Relaxed surfaces of CaNi2Ge2 (I4/mmm)

Miller indices refer to the conventional cell with roughly a = 4.1 Å, c = 10.0 Å. A slab's termination, or an adsorbate's site, needn't be the most stable one. Unless it was free, the lattice is the bulk crystal's, which may come from another functional.

A (103) slab (3 Ca, 6 Ge and 6 Ni atoms), relaxed in RPBE:
15
Lattice="4.1459 0 0 -2.0729 8.0142 0 0 0 21.5577" pbc="T T F"
Ni 2.073 1.589 7.917
Ge 0 7.288 8.023
Ge 0 2.55 8.271
Ca 2.073 4.904 8.278
Ni 0 0.155 8.728
Ni 0 6.315 10.216
Ge 0 3.956 10.587
Ca 2.073 1.58 10.779
Ge 2.073 7.219 10.971
Ni 2.073 4.859 11.342
Ni 0 3.006 12.83
Ge 0 0.61 13.286
Ca 0 6.271 13.28
Ge 2.073 3.886 13.535
Ni 2.073 1.571 13.641

A (103) slab with CO added as an adsorbate (1 C, 6 Ca, 12 Ge, 12 Ni and 1 O atoms), relaxed in RPBE with the first 16 atoms held:
32
Lattice="2.0729 8.0142 0 -8.2918 0 0 0 0 21.5577" pbc="T T F"
Ni -6.219 1.589 6.667
Ni -2.073 1.589 6.667
Ge -4.146 7.288 6.773
Ge 0 7.288 6.773
Ge -4.146 2.55 7.021
Ge 0 2.55 7.021
Ca -6.219 4.904 7.028
Ca -2.073 4.904 7.028
Ni -4.146 0.155 7.478
Ni 0 0.155 7.478
Ni -4.146 6.315 8.966
Ni 0 6.315 8.966
Ge -4.146 3.956 9.337
Ge 0 3.956 9.337
Ca -6.219 1.58 9.529
Ca -2.073 1.58 9.529
Ge -6.216 7.21 9.718
Ge -2.075 7.24 9.716
Ni -6.219 4.839 10.132
Ni -2.074 4.887 10.066
Ni -4.161 3.018 11.567
Ni 0.022 3.012 11.564
Ge -4.164 0.648 11.996
Ge 0.02 0.642 11.992
Ca 0 6.29 12.042
Ca -4.142 6.284 12.054
Ge -6.218 3.867 12.331
Ge -2.067 3.887 12.255
Ni -2.07 1.574 12.353
Ni -6.22 1.541 12.781
C -6.222 1.367 14.555
O -6.224 1.245 15.71

A (103) slab (6 Ca, 12 Ge and 12 Ni atoms), relaxed in RPBE with the first 16 atoms held:
30
Lattice="2.0729 8.0142 0 -8.2918 0 0 0 0 21.5577" pbc="T T F"
Ni -6.219 1.589 6.667
Ni -2.073 1.589 6.667
Ge -4.146 7.288 6.773
Ge 0 7.288 6.773
Ge -4.146 2.55 7.021
Ge 0 2.55 7.021
Ca -6.219 4.904 7.028
Ca -2.073 4.904 7.028
Ni -4.146 0.155 7.478
Ni 0 0.155 7.478
Ni -4.146 6.315 8.966
Ni 0 6.315 8.966
Ge -4.146 3.956 9.337
Ge 0 3.956 9.337
Ca -6.219 1.58 9.529
Ca -2.073 1.58 9.529
Ge -6.219 7.227 9.72
Ge -2.073 7.223 9.721
Ni -6.219 4.87 10.082
Ni -2.074 4.863 10.092
Ni -4.143 3.013 11.582
Ni 0.001 3.014 11.582
Ge -4.144 0.618 12.025
Ge 0.002 0.62 12.028
Ca -4.145 6.276 12.03
Ca 0.002 6.276 12.029
Ge -6.217 3.896 12.279
Ge -2.071 3.894 12.289
Ni -6.216 1.578 12.391
Ni -2.072 1.575 12.397
